Relaxed structures: Pd8Al21 with Ni on 3 of 16 Pd sites

The cell and atoms relaxed within their starting symmetry. The learned potential PET-MAD chose the sites of any additives.

The crystal (Al42Ni3Pd13), relaxed in r2SCAN:
58
Lattice="10.5378 0.0237 -0.0001 -5.199 9.1596 -0.0119 -2.6694 -4.6035 9.1145" pbc="T T T"
Al 10.522 0.016 0.015
Al 7.296 2.294 0.15
Al -0.147 2.877 0.211
Al 2.024 6.139 0.258
Pd 2.735 8.787 0.325
Al 5.334 0.366 0.647
Ni 4.911 2.775 1.049
Al 2.453 3.481 1.292
Al -0.296 5.583 1.395
Al 6.422 4.737 1.473
Al 4.255 6.961 1.502
Ni -1.886 3.669 1.691
Al -3.507 7.934 1.892
Pd 1.135 1.254 2.04
Al -1.54 1.219 2.056
Al 6.797 -1.12 2.478
Pd -1.036 7.893 2.493
Al 3.628 1.269 2.607
Pd 2.028 5.516 2.809
Al 6.278 2.198 2.981
Al 0.307 3.509 2.999
Al 4.277 4.255 3.033
Al -2.307 5.6 3.197
Pd -4.809 6.402 3.494
Al -0.069 -0.251 3.907
Pd 7.857 0.436 4.203
Al -2.022 3.006 4.164
Al 0.162 6.316 4.343
Al 8.509 -2.16 4.485
Al 5.265 0.008 4.559
Al 1.774 1.744 4.617
Al 2.743 -1.356 4.754
Pd 4.335 2.452 4.901
Al -4.27 4.3 4.857
Al 2.483 4.403 5.181
Pd 0.088 3.558 5.572
Al -1.804 5.332 5.854
Al 0.22 -2.54 6.061
Al -1.077 1.235 6.051
Al -3.866 1.975 6.127
Pd 1.126 -0.101 6.29
Al 7.185 -0.774 6.492
Pd 4.74 -1.588 6.621
Al 3.535 0.762 6.648
Pd -2.148 -2.987 7.069
Al -6.145 3.763 7.062
Al 0.759 5.428 7.218
Pd -3.751 4.696 7.395
Al 1.274 2.547 7.598
Al -1.624 3.315 7.645
Al 2.389 -2.045 7.69
Al -0.862 -0.741 7.815
Ni -2.679 1.04 8.043
Al -4.967 0.181 8.514
Pd 3.597 2.095 8.816
Al -0.181 -3.267 8.904
Al 1.669 0.197 8.857
Al -4.306 2.807 9.016
